Relaxed structures from a DFT study of WO(N(CH3)2) adsorbed on W(110)

They can include metastable forms and reference structures, such as a clean host or a free molecule. Learned potentials proposed many of the starting structures, and made any amorphous part.

A slab (C2H6NOW65), relaxed in rev-vdW-DF2 with the first 32 atoms held:
75
Lattice="10.9878 0 0 -3.6626 10.3594 0 0 0 25" pbc="T T F"
W 0 0 6
W 2.747 0 6
W 5.494 0 6
W 8.241 0 6
W -0.916 2.59 6
W 1.831 2.59 6
W 4.578 2.59 6
W 7.325 2.59 6
W -1.831 5.18 6
W 0.916 5.18 6
W 3.663 5.18 6
W 6.41 5.18 6
W -2.747 7.769 6
W 0 7.769 6
W 2.747 7.769 6
W 5.494 7.769 6
W 0.916 1.295 8.243
W 3.663 1.295 8.243
W 6.41 1.295 8.243
W 9.156 1.295 8.243
W 0 3.885 8.243
W 2.747 3.885 8.243
W 5.494 3.885 8.243
W 8.241 3.885 8.243
W -0.916 6.475 8.243
W 1.831 6.475 8.243
W 4.578 6.475 8.243
W 7.325 6.475 8.243
W -1.831 9.064 8.243
W 0.916 9.064 8.243
W 3.663 9.064 8.243
W 6.41 9.064 8.243
W -1.814 5.207 10.446
W 1.811 10.333 10.446
W 2.736 0.005 10.489
W 8.235 0.001 10.493
W 10.965 0.016 10.504
W -0.918 2.595 10.493
W 1.831 2.589 10.485
W 4.585 2.585 10.495
W 7.332 2.585 10.486
W 0.923 5.178 10.49
W 3.682 5.166 10.505
W 6.417 5.175 10.495
W -0.002 7.771 10.496
W 2.751 7.763 10.49
W 5.494 7.77 10.485
W 8.233 7.778 10.489
W 3.638 1.296 12.645
W 6.378 1.27 12.64
W 0.018 3.889 12.643
W 8.253 3.923 12.641
W -0.92 6.472 12.635
W 7.315 6.497 12.646
W 3.664 9.046 12.643
W 0.916 9.068 12.634
W 0.916 1.3 12.661
W 2.742 3.884 12.658
W 1.831 6.475 12.662
W 4.577 6.478 12.658
W -1.835 9.067 12.66
W 6.405 9.063 12.661
W 9.189 1.272 12.923
W 5.473 3.898 12.852
W 7.338 2.58 14.588
O 8.871 1.496 14.858
N 5.632 3.776 15.084
H 4.354 2.091 15.367
H 6.775 5.553 15.387
C 4.544 3.078 15.81
H 3.611 3.67 15.763
C 5.911 5.033 15.821
H 5.034 5.706 15.773
H 4.817 2.944 16.874
H 6.123 4.815 16.885

A slab (C2H6NOW65), relaxed in rev-vdW-DF2 with the first 32 atoms held:
75
Lattice="10.9878 0 0 -3.6626 10.3594 0 0 0 25" pbc="T T F"
W 0 0 6
W 2.747 0 6
W 5.494 0 6
W 8.241 0 6
W -0.916 2.59 6
W 1.831 2.59 6
W 4.578 2.59 6
W 7.325 2.59 6
W -1.831 5.18 6
W 0.916 5.18 6
W 3.663 5.18 6
W 6.41 5.18 6
W -2.747 7.769 6
W 0 7.769 6
W 2.747 7.769 6
W 5.494 7.769 6
W 0.916 1.295 8.243
W 3.663 1.295 8.243
W 6.41 1.295 8.243
W 9.156 1.295 8.243
W 0 3.885 8.243
W 2.747 3.885 8.243
W 5.494 3.885 8.243
W 8.241 3.885 8.243
W -0.916 6.475 8.243
W 1.831 6.475 8.243
W 4.578 6.475 8.243
W 7.325 6.475 8.243
W -1.831 9.064 8.243
W 0.916 9.064 8.243
W 3.663 9.064 8.243
W 6.41 9.064 8.243
W 1.849 2.618 10.446
W 5.474 7.744 10.446
W 2.744 0.005 10.493
W 5.493 -0.001 10.485
W -0.909 2.585 10.495
W 4.586 2.588 10.49
W 7.345 2.576 10.505
W -1.831 5.18 10.485
W 0.908 5.188 10.489
W 3.661 5.181 10.496
W 6.414 5.173 10.49
W -0.023 7.786 10.504
W 2.736 7.774 10.489
W 8.235 7.77 10.493
W -3.656 10.355 10.486
W 4.585 10.354 10.495
W 0.929 1.333 12.641
W 3.681 1.299 12.643
W -0.009 3.908 12.646
W 2.743 3.883 12.634
W 4.579 6.479 12.634
W 7.327 6.456 12.643
W 6.378 9.04 12.641
W 3.638 9.066 12.646
W 6.405 1.294 12.658
W 5.494 3.885 12.662
W 8.24 3.889 12.658
W -0.92 6.473 12.661
W 1.828 6.477 12.66
W 0.916 9.069 12.661
W 9.136 1.31 12.853
W -1.799 9.042 12.922
W -3.649 10.349 14.588
O -2.115 9.265 14.857
N 9.3 1.192 15.085
H -0.533 2.963 15.38
H 4.351 9.875 15.377
C 8.21 0.503 15.817
H 7.281 1.1 15.77
C 9.589 2.449 15.819
H 8.717 3.127 15.774
H 8.484 0.371 16.88
H 9.805 2.231 16.882

A slab (C2H6NOW65), relaxed in rev-vdW-DF2 with the first 32 atoms held:
75
Lattice="10.9878 0 0 -3.6626 10.3594 0 0 0 25" pbc="T T F"
W 0 0 6
W 2.747 0 6
W 5.494 0 6
W 8.241 0 6
W -0.916 2.59 6
W 1.831 2.59 6
W 4.578 2.59 6
W 7.325 2.59 6
W -1.831 5.18 6
W 0.916 5.18 6
W 3.663 5.18 6
W 6.41 5.18 6
W -2.747 7.769 6
W 0 7.769 6
W 2.747 7.769 6
W 5.494 7.769 6
W 0.916 1.295 8.243
W 3.663 1.295 8.243
W 6.41 1.295 8.243
W 9.156 1.295 8.243
W 0 3.885 8.243
W 2.747 3.885 8.243
W 5.494 3.885 8.243
W 8.241 3.885 8.243
W -0.916 6.475 8.243
W 1.831 6.475 8.243
W 4.578 6.475 8.243
W 7.325 6.475 8.243
W -1.831 9.064 8.243
W 0.916 9.064 8.243
W 3.663 9.064 8.243
W 6.41 9.064 8.243
W 3.651 5.145 10.449
W 0.019 0.013 10.463
W 2.759 -0.001 10.492
W -0.914 2.591 10.488
W 1.834 2.586 10.497
W 4.592 2.587 10.496
W 7.319 2.591 10.492
W 0.908 5.182 10.489
W 6.403 5.179 10.511
W 9.154 5.182 10.487
W -2.745 7.771 10.492
W -0.001 7.773 10.486
W 2.742 7.771 10.486
W 5.486 7.777 10.482
W 1.848 10.352 10.505
W 4.588 10.356 10.499
W 0.924 1.271 12.637
W 9.168 1.291 12.646
W 2.743 3.88 12.631
W 1.796 6.471 12.637
W 4.483 6.478 12.612
W 3.682 1.31 12.661
W 6.411 1.343 12.661
W 8.308 3.849 12.65
W 0.012 3.878 12.67
W 5.528 3.911 12.736
W 7.386 6.415 12.734
W -0.941 6.462 12.668
W -1.817 9.045 12.66
W 6.412 9.042 12.694
W 0.907 9.066 12.661
W 3.63 9.119 12.835
O 5.888 5.771 14.093
W 5.317 7.734 14.548
N 3.845 9.104 15.105
H 8.755 0.458 15.315
H 2.474 7.505 15.467
H 7.03 0.726 15.726
C 7.87 0.008 15.785
H 1.827 9.136 15.786
C 2.725 8.496 15.867
H 2.994 8.4 16.935
H 4.435 10.175 16.851

A slab (C2H6NOW65), relaxed in rev-vdW-DF2 with the first 32 atoms held:
75
Lattice="10.9878 0 0 -3.6626 10.3594 0 0 0 25" pbc="T T F"
W 0 0 6
W 2.747 0 6
W 5.494 0 6
W 8.241 0 6
W -0.916 2.59 6
W 1.831 2.59 6
W 4.578 2.59 6
W 7.325 2.59 6
W -1.831 5.18 6
W 0.916 5.18 6
W 3.663 5.18 6
W 6.41 5.18 6
W -2.747 7.769 6
W 0 7.769 6
W 2.747 7.769 6
W 5.494 7.769 6
W 0.916 1.295 8.243
W 3.663 1.295 8.243
W 6.41 1.295 8.243
W 9.156 1.295 8.243
W 0 3.885 8.243
W 2.747 3.885 8.243
W 5.494 3.885 8.243
W 8.241 3.885 8.243
W -0.916 6.475 8.243
W 1.831 6.475 8.243
W 4.578 6.475 8.243
W 7.325 6.475 8.243
W -1.831 9.064 8.243
W 0.916 9.064 8.243
W 3.663 9.064 8.243
W 6.41 9.064 8.243
W 5.518 7.81 10.432
W 0.005 0.006 10.492
W 8.232 0.015 10.493
W 1.82 2.568 10.465
W 4.571 2.583 10.493
W 7.307 2.601 10.497
W 10.063 2.593 10.493
W 0.923 5.177 10.509
W 3.654 5.164 10.497
W 6.405 5.191 10.488
W 9.153 5.181 10.479
W -2.734 7.768 10.488
W 0.02 7.755 10.499
W 2.752 7.769 10.498
W -0.908 10.347 10.492
W 1.831 10.355 10.49
W 0.912 1.28 12.643
W 3.664 1.278 12.649
W -0.065 3.856 12.638
W 4.657 6.582 12.616
W 6.413 9.079 12.628
W 6.399 1.3 12.67
W 9.151 1.295 12.666
W 2.721 3.805 12.673
W 8.208 3.888 12.663
W -0.917 6.452 12.657
W 7.358 6.47 12.662
W 0.93 9.026 12.664
W -1.824 9.055 12.658
W 3.653 9.11 12.661
W 5.448 3.892 12.778
W 1.836 6.443 12.781
O 2.272 5.069 14.367
W 4.155 5.279 14.671
H 7.234 5.798 15.423
N 5.316 5.451 16.224
C 6.735 5.715 16.398
H 7.214 4.889 16.956
H 6.889 6.653 16.961
H 3.543 5.104 17.337
C 4.617 5.302 17.498
H 5.032 4.457 18.076
H 4.704 6.22 18.105

A slab (C2H6NOW65), relaxed in rev-vdW-DF2 with the first 32 atoms held:
75
Lattice="10.9878 0 0 -3.6626 10.3594 0 0 0 25" pbc="T T F"
W 0 0 6
W 2.747 0 6
W 5.494 0 6
W 8.241 0 6
W -0.916 2.59 6
W 1.831 2.59 6
W 4.578 2.59 6
W 7.325 2.59 6
W -1.831 5.18 6
W 0.916 5.18 6
W 3.663 5.18 6
W 6.41 5.18 6
W -2.747 7.769 6
W 0 7.769 6
W 2.747 7.769 6
W 5.494 7.769 6
W 0.916 1.295 8.243
W 3.663 1.295 8.243
W 6.41 1.295 8.243
W 9.156 1.295 8.243
W 0 3.885 8.243
W 2.747 3.885 8.243
W 5.494 3.885 8.243
W 8.241 3.885 8.243
W -0.916 6.475 8.243
W 1.831 6.475 8.243
W 4.578 6.475 8.243
W 7.325 6.475 8.243
W -1.831 9.064 8.243
W 0.916 9.064 8.243
W 3.663 9.064 8.243
W 6.41 9.064 8.243
W 5.488 0.007 10.488
W 8.241 0.003 10.493
W 1.812 2.592 10.491
W 4.569 2.596 10.489
W 7.319 2.591 10.487
W 10.059 2.576 10.47
W -1.812 5.166 10.503
W 0.92 5.159 10.492
W 3.665 5.2 10.487
W 6.412 5.18 10.482
W -2.74 7.763 10.49
W 0.004 7.764 10.496
W 2.759 7.798 10.454
W 5.501 7.766 10.493
W -0.914 10.358 10.482
W 7.325 10.352 10.491
W 0.913 1.29 12.633
W 9.147 1.285 12.643
W 8.221 3.871 12.643
W 3.653 9.065 12.635
W 3.665 1.288 12.665
W 6.403 1.296 12.662
W 2.769 3.866 12.724
W 5.49 3.88 12.654
W -0.903 6.507 12.674
W 1.855 6.529 12.672
W 4.59 6.469 12.669
W 7.336 6.469 12.654
W -1.826 9.058 12.655
W 0.903 9.099 12.667
W 6.41 9.057 12.658
W -0.042 3.859 12.799
O 0.073 4.171 14.791
W 1.667 5.096 14.783
H 4.453 6.579 15.321
N 2.952 5.39 16.216
C 4.276 5.989 16.235
H 5.06 5.212 16.309
H 4.376 6.674 17.097
H 1.613 4.297 17.447
C 2.611 4.764 17.493
H 3.343 3.977 17.748
H 2.602 5.512 18.304
